Relaxed structures: P21/c La2SiO5(10-1) on C2/c Lu2SiO5(11-1)

1 cell of La2SiO5(10-1) on 1 of Lu2SiO5(11-1), with [010] along [1-10]; the film is strained by +4.0% and −3.9% in the plane and +0.3% along its normal. The learned potential PET-MAD placed the film on the substrate, for up to three pairs of terminations. DFT then relaxed up to 6 Å on each side of the interface, with the rest of the substrate held and the rest of the film rigid, and the same atoms of each slab alone.

The interface (24 La, 32 Lu, 140 O and 28 Si atoms), relaxed in r2SCAN+rVV10:
224
Lattice="7.7949 0 0 -0.1681 9.3127 0 0 0 53.76" pbc="T T F"
O 3.351 8.347 6.567
O 0.935 3.575 6.722
Lu 3.955 6.334 6.936
O 0.487 0.863 7.271
O 5.238 4.662 7.341
O 2.917 1.814 7.426
Lu 1.32 8.329 7.414
Si 1.365 2.218 7.481
O 2.158 6.203 7.865
Lu 4.29 0.449 8.104
Lu 0.434 4.937 8.231
O 7.358 7.1 8.163
O 4.708 7.141 8.713
O 5.321 2.286 8.75
Si 5.157 3.9 8.754
O 1.047 2.714 9.081
Si 6.204 7.616 9.198
O 2.409 8.711 9.188
O 6.014 9.218 9.283
O 6.543 4.283 9.605
O 3.869 4.375 9.653
Lu 7.049 1.829 10.058
Lu 3.077 6.433 10.103
O 1.301 5.29 10.292
O 6.37 7.039 10.707
Si 2.051 9.252 10.696
Lu 2.283 3.304 10.789
O 0.656 0.202 10.909
O 3.123 1.267 10.898
Lu 7.297 5.178 11.448
O 2.678 8.057 11.592
O 0.356 3.135 11.744
O 6.133 1.327 11.984
O 3.627 5.735 12.164
Lu 6.776 8.572 12.259
Lu 4.197 1.124 12.841
O 3.398 3.175 12.778
O 5.827 4.277 12.817
O 0.074 6.772 12.903
Si 4.251 4.528 13.055
O 4.987 8.494 13.407
Lu 7.171 2.655 13.579
Lu 3.224 7.341 13.648
O 2.568 0.094 13.913
O 7.661 0.177 14.121
O 0.272 4.577 14.362
Si 0.128 6.194 14.42
O 5.318 1.778 14.613
O 3.912 5.032 14.581
Si 1.307 0.616 14.775
O 1.164 2.233 14.833
O 1.569 6.633 15.074
O 6.662 6.716 15.282
Lu 5.838 8.781 15.547
Lu 2.059 4.154 15.615
O 4.075 7.629 15.788
Si 4.979 2.282 16.139
O 1.362 0.038 16.291
O 3.403 2.534 16.378
O 5.832 3.635 16.417
Lu 5.033 5.686 16.353
Lu 2.286 7.551 16.936
O 5.603 1.075 17.031
O 3.097 5.482 17.211
O 1.102 3.691 17.448
O 6.391 8.098 17.629
Lu 1.913 1.622 17.723
O 6.162 5.538 18.242
Lu 6.961 3.487 18.306
O 0.796 6.64 18.282
O 2.837 9.135 18.368
Si 7.014 6.891 18.52
O 0.123 1.544 18.872
Lu 2.14 5.019 19.044
Lu 6.156 0.392 19.112
O 5.332 2.457 19.378
O 2.63 2.54 19.586
O 3.035 6.94 19.827
Si 2.892 8.557 19.884
O 6.676 7.395 20.046
O 0.287 4.141 20.078
Si 4.071 2.979 20.24
O 3.927 4.596 20.297
O 4.333 8.996 20.538
O 1.631 9.079 20.746
Lu 0.974 1.832 21.012
Lu 4.822 6.518 21.08
O 7.007 0.679 21.252
Si -0.052 4.645 21.604
O 4.125 2.401 21.756
O 6.167 4.897 21.842
Lu 0.002 8.049 21.818
O 0.801 5.998 21.882
Lu 5.218 0.601 22.401
O 0.571 3.438 22.495
O 5.861 7.886 22.72
O 3.931 6.044 22.968
O 1.505 1.111 23.09
Lu 4.754 3.979 23.214
O 1.215 7.838 23.636
Lu 1.95 5.801 23.727
O 3.567 9.073 23.836
O 5.65 2.124 23.891
Si 1.961 9.222 23.989
O 2.925 3.844 24.304
Lu 1.105 2.714 24.564
Lu 4.912 7.477 24.632
O 0.357 4.786 24.825
O 5.481 4.733 25.224
O 6.242 0.043 25.378
Si 5.876 1.622 25.419
O 1.653 0.33 25.507
O 2.96 6.29 25.584
O 6.761 6.875 25.684
Si 6.949 5.265 25.804
O 7.222 2.366 25.922
Lu 3.642 4.157 26.302
O 4.619 2.051 26.39
O 2.04 2.834 26.665
O 4.026 8.314 26.669
Lu 7.612 8.541 26.722
Si 3.084 7.057 27.035
Lu 2.96 0.856 27.136
O 7.296 4.878 27.339
O 1.733 7.724 27.663
Lu 0.193 2.833 27.823
O 3.662 5.782 27.909
O 0.596 0.769 28.075
O 6.88 7.673 28.803
O 2.97 1.554 29.236
O 6.433 3.229 29.35
O 1.531 3.841 29.413
O 4.41 8.752 29.593
La 7.349 5.339 29.785
La 1.206 8.833 29.916
Si 5.794 8.047 29.978
Si 2.174 2.591 30.235
La 3.387 5.512 30.279
La 5.228 1.675 30.429
O 1.438 6.549 30.688
O 5.484 6.641 30.779
O 6.644 9.062 30.987
O 1.085 1.771 31.067
O 3.394 3.234 31.121
O 1.831 8.793 32.313
O 7.323 5.277 32.444
O 6.172 2.825 32.526
O 4.33 0.913 32.62
O 3.498 5.487 32.731
La 7.775 0.907 33.055
La 1.448 6.582 33.228
Si 3.118 0.13 33.315
Si 6.981 3.974 33.363
La 5.393 6.783 33.46
La 3.837 3.216 33.603
O 7.363 7.982 33.941
O 0.514 3.338 34.014
O 2.275 1.217 34.213
O 3.481 8.173 34.178
O 5.855 4.532 34.441
O 7.067 1.072 35.404
O 2.824 4.364 35.65
O 1.499 6.701 35.701
O 4.617 2.28 35.812
O 5.367 6.875 35.925
La 1.308 2.34 36.227
La 7.351 8.099 36.368
Si 5.919 1.597 36.458
Si 1.963 5.41 36.573
La 3.447 8.225 36.667
La 5.159 4.667 36.818
O 1.611 0.136 37.102
O 0.684 4.699 37.226
O 5.511 0.291 37.336
O 6.742 2.647 37.401
O 3.091 5.949 37.636
O 1.978 2.481 38.598
O 6.125 5.776 38.834
O 7.359 8.131 38.892
O 4.388 3.724 39.001
O 3.464 8.29 39.134
La 7.71 3.757 39.414
La 1.626 0.198 39.562
Si 3.11 3.016 39.659
Si 6.949 6.828 39.774
La 5.519 0.326 39.864
La 3.762 6.089 40.004
O 7.505 1.549 40.31
O 0.456 6.143 40.417
O 3.577 1.725 40.528
O 2.249 4.058 40.587
O 5.804 7.353 40.829
O 7.016 3.893 41.792
O 2.773 7.185 42.038
O 1.617 0.209 42.089
O 4.595 5.132 42.188
O 5.463 0.43 42.302
La 1.244 5.202 42.617
La 7.458 1.611 42.764
Si 5.891 4.456 42.845
La 3.566 1.774 43.046
Si 1.937 8.244 42.954
La 5.15 7.485 43.221
O 1.532 2.971 43.508
O 0.681 7.53 43.639
O 5.469 3.15 43.734
O 6.714 5.548 43.733
O 3.065 8.812 44.002
O 1.952 5.345 44.947
O 6.01 8.648 45.202
O 7.397 1.742 45.278
O 4.389 6.549 45.361
O 3.495 1.8 45.519
La 1.508 3.132 45.884
La 0.039 6.721 45.865
Si 3.112 5.837 46.03
Si 6.972 0.422 46.157
La 5.49 3.254 46.197
La 3.679 8.961 46.282
O 7.422 4.485 46.55
O 0.311 9.006 46.736
O 3.491 4.46 46.799
O 2.324 6.995 46.858
O 5.778 0.975 47.14

The strained slab of P21/c La2SiO5(10-1) alone (24 La, 60 O and 12 Si atoms), relaxed in r2SCAN+rVV10:
96
Lattice="7.7949 0 0 -0.1681 9.3127 0 0 0 32" pbc="T T F"
O 7.08 7.426 6.968
O 2.723 1.403 7.247
O 1.575 3.949 7.304
O 4.605 8.739 7.346
O 5.442 3.915 7.589
La 1.202 8.771 7.827
La 7.367 5.156 7.916
Si 5.883 7.989 7.948
Si 1.932 2.563 8.075
La 3.546 5.25 8.247
La 5.014 1.679 8.264
O 1.576 6.602 8.586
O 0.631 1.862 8.716
O 5.44 6.671 8.823
O 6.676 9.064 8.919
O 3.084 3.04 9.178
O 1.816 8.92 10.116
O 6.135 2.854 10.409
O 7.379 5.263 10.364
O 4.399 0.853 10.498
O 3.518 5.428 10.611
La 7.714 0.933 10.9
La 1.496 6.634 11.076
Si 3.124 0.151 11.168
Si 6.968 3.963 11.273
La 5.399 6.797 11.347
La 3.83 3.203 11.511
O 7.38 7.985 11.814
O 0.488 3.297 11.912
O 3.413 8.146 12.007
O 2.301 1.229 12.085
O 5.849 4.542 12.328
O 7.061 1.082 13.29
O 2.817 4.374 13.537
O 1.493 6.711 13.587
O 4.611 2.29 13.698
O 5.361 6.885 13.811
La 1.302 2.35 14.113
Si 5.913 1.607 14.344
La 7.345 8.109 14.255
Si 1.957 5.42 14.459
La 3.441 8.235 14.553
La 5.152 4.677 14.704
O 1.605 0.146 14.989
O 0.678 4.71 15.113
O 5.505 0.302 15.223
O 6.735 2.657 15.288
O 3.085 5.959 15.523
O 1.972 2.491 16.484
O 6.118 5.786 16.72
O 7.353 8.141 16.778
O 4.382 3.735 16.887
O 3.458 8.3 17.021
La 7.703 3.767 17.301
La 1.62 0.208 17.448
Si 3.104 3.026 17.546
Si 6.943 6.838 17.66
La 5.513 0.336 17.75
La 3.756 6.099 17.89
O 7.498 1.559 18.197
O 0.45 6.153 18.304
O 3.571 1.736 18.414
O 2.243 4.068 18.473
O 5.798 7.363 18.715
O 7.01 3.903 19.678
O 2.766 7.195 19.924
O 1.61 0.22 19.975
O 4.589 5.142 20.074
O 5.457 0.44 20.188
La 1.237 5.212 20.504
La 7.451 1.621 20.65
Si 5.885 4.466 20.731
Si 1.931 8.254 20.841
La 3.56 1.784 20.932
La 5.144 7.495 21.107
O 1.526 2.981 21.394
O 0.674 7.54 21.526
O 5.463 3.16 21.62
O 6.707 5.558 21.619
O 3.058 8.822 21.888
O 1.946 5.355 22.833
O 6.003 8.658 23.088
O 7.39 1.752 23.164
O 4.383 6.559 23.247
O 3.489 1.81 23.406
La 1.502 3.142 23.77
La 0.033 6.731 23.751
Si 3.106 5.847 23.917
Si 6.965 0.432 24.044
La 5.484 3.264 24.084
La 3.673 8.971 24.169
O 7.416 4.495 24.436
O 0.304 9.016 24.622
O 3.485 4.47 24.685
O 2.318 7.005 24.744
O 5.772 0.985 25.026
